Relaxed surfaces of Sn7Nb12O44 (P-1)

Miller indices refer to the conventional cell with roughly a = 14.4 Å, b = 9.7 Å, c = 5.7 Å, alpha = 90.0°, beta = 97.9°, gamma = 80.3°. A slab's termination, or an adsorbate's site, needn't be the most stable one. Unless it was free, the lattice is the bulk crystal's, which may come from another functional.

A (010) slab (24 Nb, 88 O and 14 Sn atoms), relaxed in r2SCAN:
126
Lattice="5.6484 0 0 2.0515 14.2283 0 0 0 35.0733" pbc="T T F"
O 5.393 2.381 7.325
O 3.293 4.224 7.686
O 2.396 6.964 8.417
Nb 4.122 2.529 8.456
O 1.481 9.784 8.698
O 3.664 0.709 8.839
Nb 2.24 5.056 8.987
O 5.133 12.155 9.219
O 2.151 3.125 9.511
Nb 2.568 8.483 9.52
O 6.107 5.251 9.719
O 1.141 0.324 9.753
O 5.016 2.916 10.142
Sn 6.667 11.204 10.106
Nb 4.841 13.794 10.104
O 4.311 8.178 10.289
O 3.402 5.383 10.403
O 2.757 10.356 10.694
Sn 1.145 2.054 10.844
O 1.433 7.874 10.85
O 6.618 12.977 11.116
Nb 4.992 4.758 11.24
O 5.547 10.201 11.435
O 2.861 1.151 11.56
O 3.795 12.807 11.718
Nb 5.494 8.182 11.849
O 1.024 3.823 12.037
O 5.683 1.171 12.292
O 5.251 6.329 12.27
Sn 3.82 10.873 12.33
O 3.886 3.725 12.53
Sn 2.128 13.403 12.761
O 3.838 8.836 12.923
Sn 3.935 1.757 13.176
O 2.454 6.193 13.195
O 2.099 11.412 13.311
O 6.618 8.706 13.438
Nb 2.028 4.37 13.656
O 6.109 14.028 13.86
O 4.927 11.379 13.952
O 2.226 2.369 14.144
Nb 2.817 7.73 14.237
O 3.311 13.85 14.408
O 6.251 4.627 14.696
Sn 6.569 10.37 14.656
O 5.048 2.296 14.854
O 3.408 4.531 15.14
O 4.271 7.23 15.154
Nb 5.066 13.025 15.286
O 2.674 9.548 15.4
Sn 1.081 1.331 15.528
O 1.472 7.195 15.617
O 6.555 12.099 15.769
Nb 4.834 3.963 16.085
O 5.443 9.407 16.132
O 2.793 0.425 16.364
O 3.943 11.887 16.468
Nb 5.663 7.425 16.692
O 1.109 3.016 16.781
O 5.521 0.553 16.97
O 5.266 5.57 17.042
Nb 3.654 10.15 17.012
O 3.905 2.874 17.388
O 3.829 8.066 17.685
O 2.468 5.369 18.031
Nb 4.08 0.789 18.061
O 2.214 10.387 18.103
O 6.626 7.923 18.292
Nb 2.072 3.515 18.381
O 5.843 13.281 18.605
O 4.941 10.515 18.71
O 2.292 1.533 18.941
Nb 2.901 6.976 18.989
O 3.231 13.069 19.304
O 0.614 3.745 19.457
Sn 6.653 9.609 19.545
O 5.061 1.392 19.673
Nb 4.72 12.143 19.787
O 3.464 3.71 19.919
O 4.326 6.409 19.933
O 2.687 8.643 20.219
Sn 1.165 0.57 20.417
O 1.483 6.312 20.378
O 6.475 11.318 20.665
Nb 4.918 3.21 20.836
O 5.508 8.571 20.93
O 4.859 13.789 21.121
O 3.677 11.139 21.214
Nb 5.707 6.569 21.418
O 1.116 2.233 21.636
O 2.039 13.756 21.762
O 5.281 4.746 21.878
Sn 3.799 9.182 21.897
O 3.896 2.103 22.15
Sn 2.01 11.765 22.312
O 3.848 7.215 22.544
Sn 3.915 0.066 22.743
O 2.483 4.61 22.804
O 2.051 9.769 22.782
O 1.062 7.116 23.036
Nb 2.241 2.757 23.224
O 5.991 12.361 23.355
O 4.874 9.788 23.514
O 2.188 0.738 23.639
Nb 2.743 6.182 23.833
O 3.169 12.19 23.957
O 0.653 3.065 24.224
Sn 6.59 8.886 24.229
O 4.977 0.584 24.38
O 4.333 5.556 24.67
O 3.423 2.761 24.785
O 2.718 8.023 24.932
Nb 4.945 11.374 24.969
Sn 3.119 13.963 24.968
O 6.594 10.615 25.32
O 1.628 5.689 25.355
Nb 5.166 2.457 25.554
O 5.584 7.814 25.563
O 4.654 13.013 25.854
Nb 5.494 5.883 26.086
O 4.071 10.231 26.234
O 0.605 1.155 26.375
Nb 3.613 8.411 26.618
O 5.338 3.976 26.656
O 4.441 6.715 27.387
O 2.341 8.559 27.749

A (1-10) slab (24 Nb, 88 O and 14 Sn atoms), relaxed in r2SCAN:
126
Lattice="5.6484 0 0 2.0342 18.535 0 0 0 33.2248" pbc="T T F"
O 2.226 6.685 7.379
Nb 2.001 6.957 9.04
O 5.184 15.918 9.4
O 2.36 8.821 9.464
O 2.667 14.018 9.535
O 5.917 6.353 9.579
O 4.905 2.339 9.67
Sn 6.529 14.536 9.949
O 3.323 6.032 10.039
O 5.434 12.958 10.242
O 5.799 18.51 10.563
O 2.979 11.412 10.689
Nb 4.911 5.422 10.933
Nb 4.825 16.908 10.977
Nb 4.096 1.771 11.068
Nb 2.804 9.648 11.1
Sn 3.707 13.287 11.137
O 3.229 17.855 11.063
O 0.908 4.375 11.17
O 3.843 3.887 11.526
O 4.38 8.94 11.564
O 6.527 15.778 11.558
O 3.774 15.281 11.815
O 2.208 1.943 11.997
O 1.361 8.654 12.01
O 5.124 6.515 12.423
O 2.027 13.371 12.396
Nb 2.003 3.905 12.605
O 5.156 1.423 12.671
Sn 1.218 0.303 12.851
O 4.866 12.979 12.952
Nb 5.587 8.278 13.132
Sn 2.165 15.355 13.056
O 4.9 17.65 13.052
O 2.415 5.726 13.248
O 2.553 10.657 13.18
Sn 6.56 11.865 13.158
O 5.395 10.238 13.663
O 2.097 17.306 13.656
O 0.639 3.528 13.768
O 3.434 3.265 14.063
O 3.796 8.275 14.268
O 6.11 15.285 14.318
Nb 4.875 2.388 14.618
O 0.936 7.84 14.703
O 3.297 14.875 14.689
Sn 6.005 17.316 14.728
O 1.11 1.114 14.767
Nb 2.87 6.591 14.867
Nb 3.574 10.361 14.852
O 6.53 12.686 14.979
Nb 5.013 13.729 14.967
O 3.914 0.775 15.212
O 3.886 12.12 15.31
O 4.315 5.668 15.37
O 1.474 5.379 15.757
O 2.142 10.029 15.906
O 4.303 17.338 15.89
O 5.253 3.234 16.28
Nb 2.024 0.809 16.431
O 4.916 9.834 16.468
Sn 3.152 15.79 16.539
O 7.093 16.901 16.464
Sn 0.951 8.579 16.686
Nb 5.694 5.025 16.793
O 2.658 7.469 16.761
O 4.835 14.536 16.756
O 2.464 2.601 16.945
O 5.449 7.031 17.335
O 1.961 14.34 17.318
O 0.595 0.456 17.468
O 3.403 0.167 17.855
O 5.866 12.25 17.915
O 3.803 5.059 18.013
O 3.222 11.683 18.246
Nb 4.738 10.64 18.258
Nb 6.177 14.008 18.373
Nb 6.881 17.778 18.358
O 0.959 4.72 18.457
Sn 3.746 7.054 18.497
O 6.455 9.494 18.535
O 3.167 16.529 18.521
Nb 2.843 3.446 18.606
O 3.642 9.085 18.906
O 5.955 16.094 18.957
O 4.283 2.57 19.162
O 1.43 2.306 19.457
O 2.006 7.063 19.568
O 4.356 14.132 19.562
O 5.303 0.108 19.977
O 1.55 13.712 20.045
Sn 3.191 12.504 20.066
Nb 4.165 16.091 20.093
O 4.851 6.719 20.173
Sn 1.938 9.014 20.169
O 4.886 11.39 20.273
Sn 0.851 5.532 20.374
Nb 5.714 1.929 20.62
O 2.561 4.412 20.554
O 2.076 10.998 20.829
O 4.628 17.854 20.802
O 5.509 3.892 21.228
O 2.742 15.715 21.215
O 5.977 9.089 21.41
O 3.875 1.947 21.699
O 3.224 8.592 21.666
O 5.372 15.429 21.661
O 1.161 1.459 22.055
Sn 6.045 11.082 22.088
Nb 6.948 14.721 22.125
Nb 3.621 4.064 22.157
O 0.874 6.514 22.161
Nb 4.926 7.461 22.247
Nb 2.806 0.412 22.292
O 6.773 12.957 22.536
O 3.952 5.859 22.662
O 4.318 11.412 22.982
O 6.429 18.337 23.186
Sn 3.223 9.833 23.276
O 2.813 3.496 23.555
O 3.835 18.017 23.645
O 1.436 10.352 23.689
O 4.567 8.451 23.825
O 1.743 15.549 23.761
Nb 2.102 17.412 24.185
O 7.526 17.684 25.846

A (100) slab (12 Nb, 44 O and 7 Sn atoms), relaxed in r2SCAN:
63
Lattice="5.6484 0 0 0.0173 9.7112 0 0 0 28.8441" pbc="T T F"
O 5.078 3.314 7.415
O 5.106 8.31 7.562
O 3.458 1.242 8.559
O 0.672 5.916 8.584
O 3.453 6.191 8.558
O 0.69 1.034 8.715
Nb 4.912 2.5 8.899
Nb 4.928 7.418 9.004
Nb 2.099 5.066 9.245
Nb 2.125 0.16 9.386
O 1.018 3.429 9.873
O 3.793 3.841 9.932
O 1.084 8.226 9.954
O 3.853 8.758 10.103
O 2.235 5.768 11.004
O 5.094 6.351 11.025
O 2.258 0.934 11.081
O 5.097 1.515 11.122
Sn 1.123 2.551 11.743
Sn 3.985 4.839 11.764
Sn 1.047 7.266 11.845
Nb 4.16 0.065 11.93
O 5.569 8.784 12.505
O 2.786 3.424 12.59
O 5.637 3.998 12.558
O 2.773 8.196 12.621
O 3.753 0.958 13.522
O 1.181 1.735 13.625
O 4.016 5.807 13.613
O 1.24 6.361 13.696
Sn 0.009 4.856 14.422
Nb 2.968 7.399 14.393
Nb 2.698 2.312 14.451
O 4.425 3.35 15.148
O 1.65 3.904 15.231
O 4.485 7.977 15.219
O 1.912 8.753 15.322
O 2.893 1.515 16.223
O 0.097 0.927 16.339
O 0.028 5.714 16.286
O 2.88 6.287 16.254
Nb 1.506 9.646 16.914
Sn 4.619 2.445 16.999
Sn 1.68 4.872 17.08
Sn 4.543 7.16 17.101
O 0.569 8.196 17.722
O 0.572 3.36 17.819
O 3.43 3.943 17.841
O 3.408 8.777 17.763
O 1.813 0.953 18.741
O 4.582 1.485 18.89
O 1.873 5.87 18.912
O 4.648 6.282 18.971
Nb 3.541 9.551 19.458
Nb 3.567 4.645 19.599
Nb 0.737 2.293 19.84
Nb 0.753 7.211 19.945
O 4.976 8.677 20.13
O 2.212 3.52 20.286
O 4.994 3.795 20.26
O 2.207 8.469 20.285
O 0.56 1.401 21.282
O 0.588 6.397 21.429

A (11-1) slab (36 Nb, 132 O and 21 Sn atoms), relaxed in r2SCAN:
189
Lattice="11.2431 0 0 3.8936 14.15 0 0 0 32.6553" pbc="T T F"
O 12.389 9.107 6.976
O 3.801 2.735 8.345
Nb 12.198 9.592 8.583
O 12.827 11.39 8.564
O 10.308 10.35 8.66
O 9.096 13.88 9.089
O 11.883 7.663 9.478
O 2.875 9.251 9.472
Sn 9.793 11.993 9.472
O 2.01 4.697 9.567
O 13.883 14.108 9.637
O 4.69 5.169 9.695
O 7.864 9.177 9.664
Nb 3.591 3.494 9.846
Sn 13.135 12.391 10.231
O 11.212 13.224 10.166
Nb 6.113 0.763 10.372
O 5.668 2.684 10.446
Nb 12.63 6.258 10.392
O 3.799 11.577 10.539
O 5.263 7.958 10.578
Nb 4.168 9.519 10.682
O 10.661 2.807 10.78
O 2.973 1.917 10.926
O 7.908 1.674 10.97
O 8.557 11.65 10.988
O 2.918 6.953 11.055
O 12.176 10.694 11.139
Nb 4.802 6.17 11.244
Sn 9.993 1.013 11.276
Nb 7.776 9.713 11.267
O 5.964 10.62 11.251
O 6.668 5.48 11.536
Sn 7.232 3.5 11.558
O 0.668 0.268 11.825
O 9.732 9.488 11.848
Sn 5.113 12.462 11.766
O 5.405 0.148 11.902
O 11.662 5.576 11.902
O 3.865 4.549 12.021
O 8.885 4.599 12.126
O 13.165 13.332 12.131
O 7.481 8.054 12.297
O 3.535 9.485 12.408
O 6.837 13.392 12.359
Sn 10.799 3.766 12.484
Nb 2.411 1.217 12.568
Nb 11.319 9.925 12.588
Nb 8.107 6.38 12.849
O 12.115 8.2 12.812
O 1.408 2.989 12.931
O 10.583 12.018 12.997
Nb 8.742 12.635 12.953
O 9.844 2.039 13.196
O 4.791 6.861 13.192
O 9.786 6.903 13.297
O 6.576 3.292 13.395
O 7.884 10.956 13.488
O 4.353 11.929 13.51
O 3.695 2.027 13.59
Sn 3.042 3.959 13.786
O 12.956 10.905 13.806
Nb 11.73 6.637 13.875
Sn 12.284 12.847 13.902
O 7.722 0.607 14.109
O 2.287 5.867 14.094
Nb 3.432 10.145 14.237
O 10.908 4.774 14.304
O 7.389 5.832 14.465
O 5.478 9.745 14.474
O 8.647 13.453 14.547
O 1.536 0.577 14.551
O 10.65 9.883 14.561
Nb 9.09 1.521 14.922
O 4.656 4.758 14.864
Nb 4.146 6.8 14.902
O 3.1 8.455 14.945
O 13.888 13.806 14.861
Nb 6.426 3.898 15.148
Nb 7.069 10.24 15.143
Sn 4.517 13.028 15.231
O 8.479 3.361 15.369
O 7.9 8.539 15.393
O 11.562 7.315 15.527
O 2.27 3.423 15.631
O 6.393 12.183 15.556
O 11.425 12.38 15.796
O 10.809 2.313 15.889
O 5.843 2.385 15.925
O 5.596 7.245 15.9
O 3.638 11.238 15.869
Sn 10.192 4.247 16.182
Nb 10.582 10.5 16.249
O 8.802 11.272 16.197
Sn 1.495 1.631 16.328
Nb 7.543 6.913 16.406
O 9.324 6.141 16.458
Sn 7.933 13.166 16.473
O 8.389 0.878 16.731
O 3.423 0.95 16.766
O 3.244 6.175 16.786
O 12.53 10.168 16.755
O 6.701 5.033 16.859
O 4.612 13.99 17.025
O 11.733 5.23 17.1
O 6.564 10.098 17.128
O 10.226 8.874 17.262
O 9.647 14.052 17.286
Sn 2.366 4.385 17.425
Nb 11.057 7.173 17.512
Nb 11.7 13.514 17.507
Nb 5.142 1.742 17.733
O 3.783 8.957 17.71
O 4.238 3.607 17.794
Nb 13.98 10.613 17.753
O 13.47 12.655 17.792
O 1.453 2.686 18.104
O 9.479 3.96 18.108
O 7.475 7.53 18.095
O 12.648 7.667 18.181
O 10.737 11.581 18.19
Nb 3.451 7.268 18.419
O 7.218 12.639 18.351
O 6.51 2.656 18.546
O 4.595 11.546 18.561
Sn 5.842 4.565 18.753
O 5.17 6.507 18.849
Nb 6.396 10.776 18.78
Sn 3.841 13.453 18.869
O 10.537 1.236 19.065
O 2.53 5.484 19.145
O 10.241 6.456 19.167
O 11.55 14.121 19.26
O 8.339 10.51 19.358
O 4.388 1.224 19.459
O 13.335 10.552 19.463
O 1.581 0.274 19.724
Nb 9.384 4.778 19.702
O 7.543 5.395 19.658
O 6.01 9.213 19.843
Nb 10.018 11.033 19.806
Nb 0.578 2.046 20.087
Nb 6.806 7.488 20.067
O 3.347 7.928 20.247
Sn 7.327 13.647 20.172
O 11.289 4.021 20.296
O 10.645 9.359 20.358
O 4.96 4.081 20.525
O 9.241 12.814 20.529
O 14.261 12.864 20.635
O 2.321 2.995 20.83
O 8.827 3.115 20.753
O 8.393 7.925 20.807
O 6.463 11.837 20.754
Sn 1.77 4.951 20.89
O 11.458 11.933 21.119
Sn 10.893 13.913 21.097
Sn 4.24 2.25 21.379
O 12.162 6.793 21.405
Nb 10.35 7.7 21.388
Nb 13.324 11.243 21.411
O 5.95 6.719 21.517
O 3.965 10.46 21.601
O 11.259 1.346 21.73
O 6.324 1.589 21.685
O 9.569 5.763 21.667
O 3.571 0.456 21.875
Nb 2.714 7.894 21.974
O 3.084 5.836 22.116
O 12.863 9.455 22.077
O 8.564 0.579 22.209
Nb 8.119 2.5 22.283
Nb 5.496 11.155 22.263
Sn 4.991 5.022 22.425
O 6.913 4.189 22.489
Nb 14.535 13.919 22.809
O 4.242 3.305 23.019
O 10.262 8.236 22.991
O 13.436 12.243 22.961
O 4.873 12.715 23.088
Sn 8.333 5.42 23.183
O 4.007 8.162 23.183
O 6.243 9.75 23.177
O 9.03 3.533 23.566
O 7.818 7.063 23.995
O 5.299 6.022 24.092
Nb 5.927 7.821 24.072
O 10.431 0.528 24.31
O 5.737 8.306 25.679
